Relaxed crystal structures

KLiMgSe2 (I-4m2), relaxed in r2SCAN+rVV10:
{"group": "I-4m2", "cell": {"a": 4.222, "c": 13.77}, "sites": [["K", "2a", 0, 0, 0], ["Li", "2c", 0, 0.5, 0.25], ["Mg", "2d", 0, 0.5, 0.75], ["Se", "4e", 0, 0, 0.3562]]}

KLiZnSe2 (I-4m2), relaxed in r2SCAN+rVV10:
{"group": "I-4m2", "cell": {"a": 4.073, "c": 13.657}, "sites": [["K", "2a", 0, 0, 0], ["Li", "2c", 0, 0.5, 0.25], ["Zn", "2d", 0, 0.5, 0.75], ["Se", "4e", 0, 0, 0.3565]]}

CsLiZnS2 (P4222), relaxed in r2SCAN+rVV10:
{"group": "P4_222", "cell": {"a": 5.784, "c": 13.836}, "sites": [["Cs", "4o", 0.2514, 0.2514, 0.75], ["Zn", "2a", 0, 0, 0], ["Zn", "2d", 0, 0.5, 0.5], ["Li", "2b", 0.5, 0.5, 0], ["Li", "2c", 0, 0.5, 0], ["S", "8p", 0.2499, 0.2369, 0.0925]]}

KLiBeTe2 (I-4m2), relaxed in r2SCAN+rVV10:
{"group": "I-4m2", "cell": {"a": 4.208, "c": 14.574}, "sites": [["K", "2a", 0, 0, 0], ["Li", "2c", 0, 0.5, 0.25], ["Be", "2d", 0, 0.5, 0.75], ["Te", "4e", 0, 0, 0.3538]]}

CsLiZnS2 (P222), relaxed in r2SCAN+rVV10:
{"group": "P222", "cell": {"a": 5.737, "b": 5.722, "c": 13.923}, "sites": [["Cs", "4u", 0.2501, 0.7485, 0.2503], ["Zn", "1a", 0, 0, 0], ["Zn", "1b", 0.5, 0, 0], ["Li", "1c", 0, 0.5, 0], ["Li", "1e", 0.5, 0.5, 0], ["Zn", "1d", 0, 0, 0.5], ["Zn", "1h", 0.5, 0.5, 0.5], ["Li", "1f", 0.5, 0, 0.5], ["Li", "1g", 0, 0.5, 0.5], ["S", "4u", 0.25, 0.2379, 0.093], ["S", "4u", 0.25, 0.2498, 0.4078]]}

RbLiSiP2 (P4222), relaxed in r2SCAN+rVV10:
{"group": "P4_222", "cell": {"a": 5.737, "c": 13.756}, "sites": [["Rb", "4o", 0.2561, 0.2561, 0.75], ["Si", "2a", 0, 0, 0], ["Si", "2d", 0, 0.5, 0.5], ["Li", "2b", 0.5, 0.5, 0], ["Li", "2c", 0, 0.5, 0], ["P", "8p", 0.2499, 0.2091, 0.0926]]}

RbLiSiP2 (Cccm), relaxed in r2SCAN+rVV10:
{"group": "Cccm", "cell": {"a": 13.791, "b": 5.733, "c": 5.747}, "sites": [["Rb", "4f", 0.25, 0.75, 0], ["Si", "4a", 0, 0, 0.25], ["Li", "4b", 0, 0.5, 0.25], ["P", "8l", 0.0922, 0.2096, 0]]}

RbLiSiP2 (Cmme), relaxed in r2SCAN+rVV10:
{"group": "Cmme", "cell": {"a": 5.756, "b": 13.785, "c": 5.696}, "sites": [["Rb", "4g", 0, 0.25, 0.7391], ["Si", "4a", 0.25, 0, 0], ["Li", "4b", 0.25, 0, 0.5], ["P", "8m", 0, 0.0927, 0.2089]]}

RbLiSiP2 (P21/c), relaxed in r2SCAN+rVV10:
{"group": "P2_1/c", "cell": {"a": 8.03, "b": 8.31, "c": 6.675, "beta": 88.65}, "sites": [["Rb", "4e", 0.5086, 0.1215, 0.7319], ["Li", "4e", 0.1144, 0.6093, 0.0814], ["Si", "4e", 0.1014, 0.1365, 0.0705], ["P", "4e", 0.8191, 0.1043, 0.0576], ["P", "4e", 0.1967, 0.3526, 0.8916]]}
